Relaxed structures: I4/mcm Ta2Ni(110) on P42/nmc HfO2(001)

3 cells of Ta2Ni(110) on 5 of HfO2(001), with [1-11] along [110]; the film is strained by +2.3% and −1.7% in the plane and +0.2% along its normal. The learned potential PET-MAD placed the film on the substrate, for up to three pairs of terminations. DFT then relaxed up to 6 Å on each side of the interface, with the rest of the substrate held and the rest of the film rigid, and the same atoms of each slab alone.

The interface (35 Hf, 18 Ni, 70 O and 36 Ta atoms), relaxed in r2SCAN+rVV10:
159
Lattice="3.5642 3.5642 0 -10.6927 7.1284 0 0 0 44.8" pbc="T T F"
O -1.809 3.572 7.184
O 1.755 3.572 7.184
O -8.937 7.136 7.184
O -5.373 7.136 7.184
O -1.809 7.136 7.184
Hf -1.805 1.789 8.129
Hf 1.76 1.789 8.129
Hf -5.369 5.354 8.129
Hf -1.805 5.354 8.129
Hf -5.369 8.918 8.129
O -0.022 1.791 9.062
O -7.15 5.355 9.062
O -3.586 5.355 9.062
O -0.022 5.355 9.062
O -7.15 8.92 9.062
O -1.803 3.571 9.794
O 1.761 3.571 9.794
O -8.932 7.135 9.794
O -5.367 7.135 9.794
O -1.803 7.135 9.794
Hf -3.588 3.565 10.767
Hf -0.024 3.565 10.767
Hf 3.541 3.565 10.767
Hf -7.152 7.129 10.767
Hf -3.588 7.129 10.767
O -0.004 1.783 11.765
O -7.133 5.347 11.765
O -3.569 5.347 11.765
O -0.004 5.347 11.765
O -7.133 8.911 11.765
O -5.345 3.565 12.363
O -1.78 3.564 12.363
O 1.784 3.564 12.363
O -8.909 7.129 12.363
O -5.345 7.129 12.363
Hf -1.782 1.782 13.377
Hf 1.782 1.782 13.377
Hf -5.346 5.346 13.377
Hf -1.782 5.346 13.377
Hf -5.346 8.911 13.377
O 0 1.782 14.415
O -7.128 5.346 14.415
O -3.564 5.346 14.415
O 0 5.346 14.415
O -7.128 8.911 14.415
O -5.346 3.564 14.915
O -1.782 3.564 14.915
O 1.782 3.564 14.915
O -8.911 7.129 14.915
O -5.346 7.128 14.915
Hf 0 0 15.953
Hf -3.564 3.564 15.953
Hf 0 3.564 15.953
Hf -7.128 7.128 15.953
Hf -3.564 7.128 15.953
O 0 1.782 16.991
O -7.128 5.346 16.991
O -3.564 5.346 16.991
O 0 5.346 16.991
O -7.128 8.911 16.991
O -5.346 3.564 17.491
O -1.782 3.564 17.491
O 1.782 3.564 17.491
O -8.911 7.129 17.491
O -5.346 7.128 17.491
Hf -1.782 1.782 18.529
Hf 1.782 1.782 18.529
Hf -5.346 5.346 18.529
Hf -1.782 5.346 18.529
Hf -5.346 8.911 18.529
O -3.529 5.656 19.443
O -0.025 1.714 19.567
O -7.152 5.313 19.553
O 0.019 5.292 19.581
O -7.133 8.929 19.568
O -5.217 3.682 20.032
O 1.77 3.411 20.138
O -8.927 7.182 20.109
O -1.806 3.534 20.155
O -5.403 7.163 20.158
Hf -3.533 7.175 21.016
Hf -7.189 7.292 21.146
Hf 0.033 3.244 21.167
Hf -3.567 3.257 21.163
Hf -7.127 10.616 21.161
O -3.562 5.236 21.892
O -0.597 1.583 22.107
O -6.921 5.54 22.112
O -6.637 8.953 22.138
O -0.255 4.983 22.159
O -1.811 7.029 22.52
O 1.531 3.113 22.85
O -8.756 7.391 22.83
O -4.759 7.205 22.87
O -2.401 3.302 22.984
Hf -2.011 5.229 23.433
Hf -5.185 5.309 23.357
Hf 1.459 4.965 23.726
Hf -5.067 9.083 23.669
Hf -8.917 8.806 24.533
O -0.361 2.035 24.721
O -6.782 8.386 24.707
O -0.596 4.841 24.773
O -3.621 5.243 24.752
O -6.562 5.598 24.752
Ta -0.044 3.585 26.308
Ta -7.123 6.842 26.298
Ta -0.909 0.909 26.435
Ta -5.022 4.731 26.354
Ta -2.148 5.693 26.368
Ta -6.246 9.507 26.425
Ta -2.927 2.854 27.605
Ta -4.243 7.571 27.608
Ta -8.923 8.777 27.678
Ni -1.166 4.626 28.443
Ni -6.003 5.793 28.436
Ni 1.184 4.042 28.523
Ni -3.587 5.21 28.462
Ni -8.348 6.383 28.521
Ni -7.145 10.557 28.557
Ta -1.803 6.992 29.229
Ta -0.599 2.262 29.29
Ta -6.564 8.159 29.29
Ta -2.59 4.169 30.633
Ta -4.579 6.248 30.631
Ta 2.154 2.975 30.687
Ta 0.18 5.092 30.665
Ta -7.346 5.327 30.662
Ta -9.317 7.445 30.689
Ta -0.614 2.242 32.05
Ta -1.802 6.994 32.05
Ta -6.554 8.182 32.05
Ni 1.17 4.021 32.838
Ni -3.583 5.209 32.838
Ni -8.335 6.397 32.838
Ni -1.206 4.615 32.852
Ni -5.958 5.803 32.852
Ni -7.146 10.556 32.852
Ta -2.987 2.835 33.614
Ta -4.175 7.587 33.614
Ta -8.927 8.775 33.614
Ta -1.004 0.913 34.992
Ta -0.224 3.563 34.991
Ta -4.976 4.752 34.991
Ta -2.193 5.666 34.992
Ta -6.945 6.854 34.992
Ta -6.164 9.504 34.991
Ta -2.989 2.832 36.325
Ta -4.177 7.585 36.325
Ta -8.929 8.773 36.325
Ni 1.17 4.021 37.216
Ni -1.206 4.616 37.19
Ni -3.583 5.209 37.216
Ni -5.958 5.804 37.19
Ni -8.335 6.397 37.216
Ni -7.146 10.557 37.19
Ta -0.612 2.24 37.645
Ta -1.8 6.993 37.645
Ta -6.553 8.181 37.645

The strained slab of I4/mcm Ta2Ni(110) alone (18 Ni and 36 Ta atoms), relaxed in r2SCAN+rVV10:
54
Lattice="3.5642 3.5642 0 -10.6927 7.1284 0 0 0 25.6" pbc="T T F"
Ta -0.985 0.949 7.166
Ta -0.222 3.535 7.166
Ta -4.974 4.724 7.166
Ta -2.173 5.702 7.166
Ta -6.925 6.89 7.166
Ta -6.162 9.476 7.166
Ta -2.979 2.837 8.198
Ta -4.167 7.589 8.198
Ta -8.92 8.777 8.198
Ni 1.179 4.025 9.241
Ni -1.197 4.619 9.213
Ni -3.574 5.213 9.241
Ni -5.95 5.807 9.213
Ni -8.326 6.401 9.241
Ni -7.138 10.559 9.213
Ta -0.603 2.243 9.969
Ta -1.791 6.995 9.969
Ta -6.544 8.183 9.969
Ta 2.166 2.972 11.388
Ta -2.586 4.16 11.388
Ta 0.192 5.077 11.388
Ta -7.339 5.348 11.388
Ta -4.56 6.265 11.388
Ta -9.313 7.453 11.388
Ta -0.604 2.244 12.772
Ta -1.793 6.996 12.772
Ta -6.545 8.184 12.772
Ni 1.179 4.023 13.561
Ni -1.196 4.617 13.575
Ni -3.573 5.211 13.561
Ni -5.949 5.805 13.575
Ni -8.325 6.399 13.561
Ni -7.137 10.558 13.575
Ta -2.977 2.837 14.337
Ta -4.165 7.59 14.337
Ta -8.918 8.778 14.337
Ta -0.995 0.915 15.715
Ta -0.214 3.566 15.713
Ta -4.966 4.754 15.713
Ta -2.183 5.668 15.715
Ta -6.935 6.856 15.715
Ta -6.154 9.506 15.713
Ta -2.979 2.834 17.048
Ta -4.167 7.587 17.048
Ta -8.919 8.775 17.048
Ni 1.179 4.023 17.939
Ni -1.196 4.619 17.913
Ni -3.573 5.211 17.939
Ni -5.949 5.806 17.913
Ni -8.325 6.399 17.939
Ni -7.137 10.559 17.913
Ta -0.602 2.243 18.367
Ta -1.791 6.995 18.367
Ta -6.543 8.183 18.367

The interface (35 Hf, 18 Ni, 70 O and 36 Ta atoms), relaxed in r2SCAN+rVV10:
159
Lattice="3.5642 3.5642 0 -10.6927 7.1284 0 0 0 44.8" pbc="T T F"
O -1.809 3.572 7.169
O 1.755 3.572 7.169
O -8.937 7.136 7.169
O -5.373 7.136 7.169
O -1.809 7.136 7.169
Hf -1.805 1.789 8.113
Hf 1.76 1.789 8.113
Hf -5.369 5.354 8.113
Hf -1.805 5.354 8.113
Hf -5.369 8.918 8.113
O -0.022 1.791 9.047
O -7.15 5.355 9.047
O -3.586 5.355 9.047
O -0.022 5.355 9.047
O -7.15 8.92 9.047
O -1.803 3.571 9.778
O 1.761 3.571 9.778
O -8.932 7.135 9.778
O -5.367 7.135 9.778
O -1.803 7.135 9.778
Hf -3.588 3.565 10.751
Hf -0.024 3.565 10.751
Hf 3.541 3.565 10.751
Hf -7.152 7.129 10.751
Hf -3.588 7.129 10.751
O -0.004 1.783 11.75
O -7.133 5.347 11.75
O -3.569 5.347 11.75
O -0.004 5.347 11.75
O -7.133 8.911 11.75
O -5.345 3.565 12.348
O -1.78 3.564 12.348
O 1.784 3.564 12.348
O -8.909 7.129 12.348
O -5.345 7.129 12.348
Hf -1.782 1.782 13.361
Hf 1.782 1.782 13.361
Hf -5.346 5.346 13.361
Hf -1.782 5.346 13.361
Hf -5.346 8.911 13.361
O 0 1.782 14.4
O -7.128 5.346 14.4
O -3.564 5.346 14.4
O 0 5.346 14.4
O -7.128 8.911 14.4
O -5.346 3.564 14.899
O -1.782 3.564 14.899
O 1.782 3.564 14.899
O -8.911 7.129 14.899
O -5.346 7.128 14.899
Hf 0 0 15.937
Hf -3.564 3.564 15.937
Hf 0 3.564 15.937
Hf -7.128 7.128 15.937
Hf -3.564 7.128 15.937
O 0 1.782 16.976
O -7.128 5.346 16.976
O -3.564 5.346 16.976
O 0 5.346 16.976
O -7.128 8.911 16.976
O -5.346 3.564 17.475
O -1.782 3.564 17.475
O 1.782 3.564 17.475
O -8.911 7.129 17.475
O -5.346 7.128 17.475
Hf -1.782 1.782 18.514
Hf 1.782 1.782 18.514
Hf -5.346 5.346 18.514
Hf -1.782 5.346 18.514
Hf -5.346 8.911 18.514
O 0.03 2.004 19.494
O -0.045 5.236 19.485
O -7.157 5.353 19.544
O -3.537 5.54 19.544
O -7.112 9.084 19.515
O -1.876 3.568 20.083
O 1.85 3.727 20.142
O -5.415 7.143 20.084
O -8.866 7.258 20.149
O -5.262 3.842 20.207
Hf -0.025 3.626 20.992
Hf -3.614 7.24 21.056
Hf -7.113 7.059 21.182
Hf -7.081 10.592 21.163
Hf -3.506 3.922 21.257
O -0.03 1.798 22.038
O 0.131 5.51 22.019
O -2.859 5.67 21.993
O -6.866 8.812 22.059
O -7.34 5.336 22.153
O 1.865 3.403 22.747
O -1.55 3.736 22.749
O -5.24 6.938 22.864
O -9.112 7.178 22.899
O -4.728 3.944 23.068
Hf -1.744 1.802 23.269
Hf -1.415 5.585 23.675
Hf -5.408 8.817 23.724
Hf 1.5 1.753 23.922
Hf -5.286 5.459 24.357
O -3.223 5.901 24.472
O -7.302 8.636 24.544
O -7.242 5.892 24.64
O -0.386 1.813 24.744
O 0.431 5.208 24.715
Ta -7.49 7.324 26.152
Ta -1.681 1.44 26.372
Ta -2.956 6.155 26.417
Ni -4.762 4.343 26.838
Ni -0.555 5.531 26.826
Ni -5.221 6.794 26.891
Ni -9.868 7.947 26.869
Ni -5.77 9.155 26.88
Ni 0.132 3.177 26.96
Ta 2.554 2.638 27.77
Ta -2.324 3.74 27.804
Ta -7.022 5.004 27.851
Ta -0.351 1.772 29.109
Ta 0.569 4.547 29.086
Ta -1.535 6.5 29.112
Ta -8.939 6.967 29.061
Ta -6.281 7.741 29.116
Ta -4.194 5.728 29.154
Ta 2.494 2.579 30.514
Ta -2.27 3.763 30.528
Ta -7.023 4.964 30.543
Ni 0.703 0.799 31.302
Ni 0.11 3.175 31.316
Ni -4.643 4.363 31.316
Ni -0.485 5.551 31.302
Ni -5.237 6.739 31.302
Ni -5.831 9.116 31.316
Ta -1.67 1.393 32.104
Ta -2.858 6.145 32.104
Ta -7.61 7.333 32.104
Ta 1.17 2.192 33.45
Ta -3.582 3.38 33.45
Ta -4.77 8.132 33.45
Ta -0.95 4.155 33.45
Ta -5.702 5.343 33.45
Ta -6.89 10.096 33.45
Ta -1.672 1.393 34.886
Ta -2.86 6.146 34.886
Ta -7.612 7.334 34.886
Ni 0.705 0.798 35.606
Ni 0.111 3.174 35.594
Ni -4.641 4.362 35.594
Ni -0.484 5.55 35.606
Ni -5.236 6.738 35.606
Ni -5.83 9.115 35.594
Ta 2.488 2.582 36.635
Ta -2.264 3.77 36.635
Ta -7.016 4.958 36.635
Ta -0.398 1.769 37.637
Ta 0.62 4.584 37.639
Ta -4.132 5.772 37.639
Ta -1.586 6.521 37.637
Ta -8.884 6.96 37.639
Ta -6.338 7.709 37.637

The strained slab of I4/mcm Ta2Ni(110) alone (18 Ni and 36 Ta atoms), relaxed in r2SCAN+rVV10:
54
Lattice="3.5642 3.5642 0 -10.6927 7.1284 0 0 0 25.6" pbc="T T F"
Ta -1.672 1.348 7.158
Ta -2.86 6.1 7.157
Ta -7.612 7.289 7.158
Ni 0.705 0.754 7.644
Ni 0.11 3.13 7.615
Ni -4.642 4.318 7.615
Ni -0.484 5.506 7.644
Ni -5.236 6.695 7.644
Ni -5.83 9.071 7.615
Ta 2.487 2.536 8.522
Ta -2.266 3.724 8.522
Ta -7.018 4.912 8.522
Ta -0.349 1.74 9.842
Ta 0.57 4.52 9.842
Ta -4.182 5.708 9.842
Ta -1.537 6.492 9.842
Ta -8.934 6.896 9.842
Ta -6.289 7.681 9.842
Ta 2.486 2.536 11.257
Ta -2.266 3.724 11.257
Ta -7.018 4.912 11.257
Ni 0.704 0.754 12.03
Ni 0.11 3.131 12.044
Ni -4.642 4.319 12.044
Ni -0.484 5.506 12.03
Ni -5.236 6.694 12.03
Ni -5.83 9.071 12.044
Ta -1.669 1.348 12.832
Ta -2.857 6.1 12.832
Ta -7.61 7.288 12.832
Ta 1.171 2.147 14.178
Ta -3.582 3.335 14.178
Ta -0.949 4.111 14.179
Ta -5.701 5.299 14.179
Ta -4.77 8.088 14.178
Ta -6.889 10.051 14.179
Ta -1.671 1.349 15.614
Ta -2.859 6.101 15.614
Ta -7.611 7.289 15.614
Ni 0.705 0.753 16.334
Ni 0.112 3.13 16.323
Ni -4.641 4.318 16.323
Ni -0.483 5.505 16.334
Ni -5.235 6.693 16.334
Ni -5.829 9.07 16.323
Ta 2.489 2.538 17.363
Ta -2.263 3.726 17.363
Ta -7.016 4.914 17.363
Ta -0.397 1.724 18.365
Ta 0.621 4.539 18.367
Ta -4.131 5.727 18.367
Ta -1.585 6.476 18.365
Ta -8.883 6.915 18.367
Ta -6.338 7.665 18.365

The interface (35 Hf, 18 Ni, 70 O and 36 Ta atoms), relaxed in r2SCAN+rVV10:
159
Lattice="3.5642 3.5642 0 -10.6927 7.1284 0 0 0 44.8" pbc="T T F"
O -1.809 3.572 6.913
O 1.755 3.572 6.913
O -8.937 7.136 6.913
O -5.373 7.136 6.913
O -1.809 7.136 6.913
Hf -1.805 1.789 7.858
Hf 1.76 1.789 7.858
Hf -5.369 5.354 7.858
Hf -1.805 5.354 7.858
Hf -5.369 8.918 7.858
O -0.022 1.791 8.791
O -7.15 5.355 8.791
O -3.586 5.355 8.791
O -0.022 5.355 8.791
O -7.15 8.92 8.791
O -1.803 3.571 9.523
O 1.761 3.571 9.523
O -8.932 7.135 9.523
O -5.367 7.135 9.523
O -1.803 7.135 9.523
Hf -3.588 3.565 10.496
Hf -0.024 3.565 10.496
Hf 3.541 3.565 10.496
Hf -7.152 7.129 10.496
Hf -3.588 7.129 10.496
O -0.004 1.783 11.494
O -7.133 5.347 11.494
O -3.569 5.347 11.494
O -0.004 5.347 11.494
O -7.133 8.911 11.494
O -5.345 3.565 12.092
O -1.78 3.564 12.092
O 1.784 3.564 12.092
O -8.909 7.129 12.092
O -5.345 7.129 12.092
Hf -1.782 1.782 13.106
Hf 1.782 1.782 13.106
Hf -5.346 5.346 13.106
Hf -1.782 5.346 13.106
Hf -5.346 8.911 13.106
O 0 1.782 14.144
O -7.128 5.346 14.144
O -3.564 5.346 14.144
O 0 5.346 14.144
O -7.128 8.911 14.144
O -5.346 3.564 14.643
O -1.782 3.564 14.643
O 1.782 3.564 14.643
O -8.911 7.129 14.643
O -5.346 7.128 14.643
Hf 0 0 15.682
Hf -3.564 3.564 15.682
Hf 0 3.564 15.682
Hf -7.128 7.128 15.682
Hf -3.564 7.128 15.682
O 0 1.782 16.72
O -7.128 5.346 16.72
O -3.564 5.346 16.72
O 0 5.346 16.72
O -7.128 8.911 16.72
O -5.346 3.564 17.22
O -1.782 3.564 17.22
O 1.782 3.564 17.22
O -8.911 7.129 17.22
O -5.346 7.128 17.22
Hf -1.782 1.782 18.258
Hf 1.782 1.782 18.258
Hf -5.346 5.346 18.258
Hf -1.782 5.346 18.258
Hf -5.346 8.911 18.258
O -0.026 1.576 19.242
O -7.142 8.779 19.237
O -3.564 5.251 19.278
O -7.101 5.407 19.257
O 0.015 5.424 19.301
O -5.275 7.111 19.822
O 1.704 3.492 19.876
O -1.681 3.624 19.868
O -8.942 7.009 19.898
O -1.856 7.052 19.876
Hf -3.561 3.597 20.718
Hf -7.09 7.089 20.77
Hf -0.034 0.07 20.885
Hf 0.026 3.801 20.999
Hf -3.598 7.003 20.986
O -7.313 8.863 21.743
O 0.015 1.94 21.834
O -3.923 5.184 21.848
O -7.191 5.301 21.852
O 0.411 5.591 21.862
O -5.43 7.071 22.454
O 1.926 3.696 22.584
O -2.027 6.846 22.638
O -9.204 7.088 22.562
O -1.513 3.962 22.666
Hf 1.792 1.823 23.332
Hf -1.656 2.056 23.398
Hf -5.467 5.178 23.355
Hf -5.425 8.848 23.403
Hf -1.79 5.409 24.141
O -7.206 8.344 24.202
O 0.081 2.085 24.439
O -7.207 5.109 24.39
O 0.215 5.311 24.579
O -3.808 5.591 24.57
Ni -3.568 3.709 25.572
Ni -1.109 3.158 25.91
Ni -6.003 4.234 25.912
Ni -7.062 9.08 25.914
Ni 1.178 2.484 25.976
Ni -4.654 8.586 26.017
Ta 0.571 5.012 26.643
Ta -4.133 5.995 26.634
Ta -9.003 7.3 26.825
Ta -2.163 4.188 27.924
Ta -1.393 6.85 27.946
Ta 2.567 3.033 28.05
Ta -6.879 5.446 28.15
Ta -6.084 8.088 28.061
Ta -0.191 2.095 28.16
Ta 0.615 4.972 29.421
Ta -4.136 6.09 29.417
Ta -8.893 7.323 29.482
Ni -1.181 3.184 30.208
Ni -3.55 3.748 30.21
Ni -5.917 4.325 30.206
Ni -4.73 8.486 30.242
Ni -7.111 9.104 30.226
Ni 1.204 2.586 30.252
Ta -0.577 0.782 31.022
Ta -1.765 5.535 31.022
Ta -6.518 6.723 31.022
Ta -2.566 2.702 32.41
Ta 0.221 3.612 32.41
Ta -4.532 4.801 32.41
Ta -3.754 7.455 32.41
Ta -8.507 8.643 32.41
Ta -5.72 9.553 32.41
Ta -0.577 0.783 33.758
Ta -1.765 5.536 33.758
Ta -6.517 6.724 33.758
Ni 1.203 2.563 34.587
Ni -1.173 3.156 34.599
Ni -3.549 3.751 34.587
Ni -5.926 4.344 34.599
Ni -4.737 8.504 34.587
Ni -7.114 9.097 34.599
Ta 0.61 4.938 35.336
Ta -4.142 6.126 35.336
Ta -8.895 7.314 35.336
Ta -0.188 2.123 36.75
Ta -4.94 3.312 36.75
Ta -6.128 8.064 36.75
Ta 2.591 3.001 36.751
Ta -2.162 4.189 36.751
Ta -6.914 5.377 36.751
Ta 0.604 4.936 37.877
Ta -4.148 6.124 37.877
Ta -8.901 7.312 37.877

The strained slab of I4/mcm Ta2Ni(110) alone (18 Ni and 36 Ta atoms), relaxed in r2SCAN+rVV10:
54
Lattice="3.5642 3.5642 0 -10.6927 7.1284 0 0 0 25.6" pbc="T T F"
Ni 1.206 2.538 6.832
Ni -3.546 3.726 6.832
Ni -4.734 8.478 6.832
Ni -1.17 3.131 6.866
Ni -5.922 4.32 6.866
Ni -7.111 9.072 6.866
Ta 0.613 4.914 7.621
Ta -4.14 6.102 7.621
Ta -8.892 7.29 7.621
Ta -0.179 2.072 8.933
Ta 2.592 3.002 8.933
Ta -2.16 4.19 8.933
Ta -6.912 5.378 8.933
Ta -1.367 6.824 8.933
Ta -6.119 8.012 8.933
Ta 0.613 4.913 10.306
Ta -4.139 6.101 10.306
Ta -8.891 7.289 10.306
Ni 1.207 2.537 11.105
Ni -1.169 3.131 11.079
Ni -3.545 3.725 11.105
Ni -5.922 4.319 11.079
Ni -4.733 8.478 11.105
Ni -7.11 9.072 11.079
Ta -0.575 0.755 11.885
Ta -1.763 5.508 11.885
Ta -6.515 6.696 11.885
Ta -2.564 2.675 13.274
Ta 0.223 3.585 13.273
Ta -4.529 4.774 13.273
Ta -3.752 7.428 13.274
Ta -8.504 8.616 13.274
Ta -5.717 9.526 13.273
Ta -0.574 0.756 14.621
Ta -1.762 5.508 14.621
Ta -6.514 6.697 14.621
Ni 1.206 2.536 15.45
Ni -3.546 3.724 15.45
Ni -4.734 8.477 15.45
Ni -1.171 3.129 15.462
Ni -5.923 4.317 15.462
Ni -7.111 9.07 15.462
Ta 0.613 4.911 16.199
Ta -4.139 6.099 16.199
Ta -8.892 7.287 16.199
Ta -0.185 2.096 17.613
Ta 2.593 2.974 17.614
Ta -2.159 4.162 17.614
Ta -6.911 5.35 17.614
Ta -1.373 6.849 17.613
Ta -6.126 8.037 17.613
Ta 0.607 4.909 18.741
Ta -4.146 6.097 18.741
Ta -8.898 7.285 18.741
